Relaxed structures from a DFT study of the aqueous cleavage of the Si-N bond of Si(NH2)3-NHSiH3 (a cluster model of silicon nitride) by water (helped by F⁻); 3 further explicit waters

They can include metastable forms and fragments. Learned potentials proposed many of the starting structures.

The reactants' complex (1 F, 18 H, 4 N, 4 O and 2 Si atoms, charge -1, singlet), relaxed in B3LYP-D4 in a continuum of water:
29
pbc="F F F"
N -1.192 -0.993 2.076
Si -0.294 -1.402 0.657
N -1.494 -1.466 -0.594
N 0.683 -2.763 1.036
N 0.843 -0.203 0.142
Si 2.467 -0.037 0.723
O -2.573 1.195 -0.869
F -0.307 2.434 -0.235
O 1.134 -0.189 -2.789
O -0.789 1.906 2.339
O 0.577 2.556 -2.658
H -2.21 -1.011 2.032
H -0.879 -1.353 2.976
H -2.284 -2.094 -0.442
H -1.152 -1.598 -1.546
H 0.276 -3.545 1.544
H 1.376 -3.098 0.368
H 0.413 0.715 -0.062
H 2.577 -0.015 2.208
H 3.006 1.244 0.202
H 3.321 -1.148 0.233
H -0.169 2.833 -3.211
H -2.267 0.26 -0.782
H 1.065 -0.357 -1.825
H 0.936 0.774 -2.852
H -0.924 0.932 2.294
H -0.599 2.16 1.402
H 0.22 2.551 -1.722
H -1.763 1.715 -0.642

The products' complex (1 F, 18 H, 4 N, 4 O and 2 Si atoms, charge -1, singlet), relaxed in B3LYP-D4 in a continuum of water:
29
pbc="F F F"
N 0.228 0.841 -3.165
Si 0.259 -0.175 -1.792
N -1.423 -0.501 -1.495
N 1.351 -1.445 -2.159
N 0.926 -1.559 1.929
Si 0.124 -3.059 1.598
O 0.861 0.405 -0.37
F -0.41 2.194 1.01
O 1.147 4.284 1.142
O -2.508 2.015 -0.624
O -0.808 0.478 3.015
H 1.089 1.098 -3.641
H -0.478 1.567 -3.261
H -1.959 -0.871 -2.281
H -1.646 -1.05 -0.665
H 1.215 -2.001 -3
H 1.744 -2.013 -1.413
H 1.775 -1.604 2.495
H 0.886 -4.012 0.742
H -1.148 -2.746 0.9
H -0.157 -3.734 2.889
H 1.877 4.036 1.727
H 0.353 1.099 0.138
H 0.562 3.479 1.109
H 1.084 -0.937 1.126
H -1.784 2.19 0.024
H -2.233 1.145 -1.004
H -0.688 1.149 2.3
H -0.235 -0.272 2.727

An intermediate (1 F, 18 H, 4 N, 4 O and 2 Si atoms, charge -1, singlet), relaxed in B3LYP-D4 in a continuum of water:
29
pbc="F F F"
N 1.363 -0.366 -2.109
Si 0.174 0.03 -0.394
N -0.146 1.594 -1.127
N 1.685 -0.17 0.496
N -0.732 -1.395 -0.834
Si -1.931 -2.145 0.147
O -0.799 0.293 1.011
F 0.536 1.608 2.778
O 2.019 -2.89 0.962
O -3.093 1.674 0.825
O 1.075 3.318 0.874
H 2.079 0.349 -2.268
H 0.808 -0.416 -2.969
H 0.073 1.765 -2.106
H -1.062 1.989 -0.921
H -2.247 1.147 0.883
H 2.556 0.081 0.031
H -0.538 -1.872 -1.711
H -2.359 -3.377 -0.579
H -1.444 -2.58 1.482
H -3.158 -1.334 0.367
H 1.673 0.284 1.412
H -0.33 0.788 1.744
H 1.878 -1.91 0.798
H 1.248 -3.314 0.558
H 1.856 -1.26 -2.027
H -2.811 2.595 0.927
H 0.733 2.802 0.106
H 0.897 2.711 1.646

An intermediate (1 F, 18 H, 4 N, 4 O and 2 Si atoms, charge -1, singlet), relaxed in B3LYP-D4 in a continuum of water:
29
pbc="F F F"
N 0.06 1.881 -1.504
Si 0.799 0.538 -0.698
N 1.939 0.741 0.576
N 2.32 0.62 -1.995
N -0.683 0.45 0.604
Si -1.338 1.906 1.389
O 1.193 -2.817 0.783
F -0.198 -1.439 2.522
O -2.019 -1.48 -0.918
O -2.53 -2.315 1.576
O 0.463 -0.999 -1.258
H 0.425 2.24 -2.382
H -0.942 2.039 -1.46
H 1.707 0.612 1.556
H 2.945 0.747 0.436
H 2.996 -0.13 -1.822
H 1.991 0.491 -2.956
H -0.41 -0.237 1.354
H -2.146 1.49 2.559
H -2.199 2.619 0.421
H -0.222 2.767 1.833
H 0.692 -2.338 1.498
H 1.027 -2.255 -0.004
H -1.43 -0.077 0.087
H -2.632 -1.263 -1.634
H -1.682 -2.019 1.992
H -2.432 -2.029 0.624
H 2.845 1.501 -1.975
H -0.541 -1.246 -1.204

An intermediate (1 F, 18 H, 4 N, 4 O and 2 Si atoms, charge -1, singlet), relaxed in B3LYP-D4 in a continuum of water:
29
pbc="F F F"
N 0.033 1.906 -1.466
Si 0.784 0.529 -0.698
N 1.93 0.811 0.583
N 2.321 0.711 -2.013
N -0.715 0.574 0.706
Si -1.142 2.083 1.554
O 1.065 -2.748 0.726
F -0.351 -1.436 2.539
O -2.003 -1.749 -1.269
O -2.585 -2.279 1.431
O 0.439 -0.971 -1.178
H 0.349 2.206 -2.385
H -0.976 2.024 -1.412
H 1.701 0.558 1.54
H 2.921 0.653 0.422
H 3.024 -0.015 -1.849
H 1.991 0.573 -2.971
H -0.503 -0.178 1.408
H -1.915 1.749 2.776
H -1.981 2.902 0.653
H 0.089 2.803 1.932
H 0.576 -2.324 1.476
H 0.879 -2.114 -0.025
H -1.544 0.217 0.218
H -2.023 -2.551 -1.811
H -1.755 -1.979 1.888
H -2.404 -2.118 0.477
H 2.811 1.611 -1.99
H -1.018 -1.449 -1.261
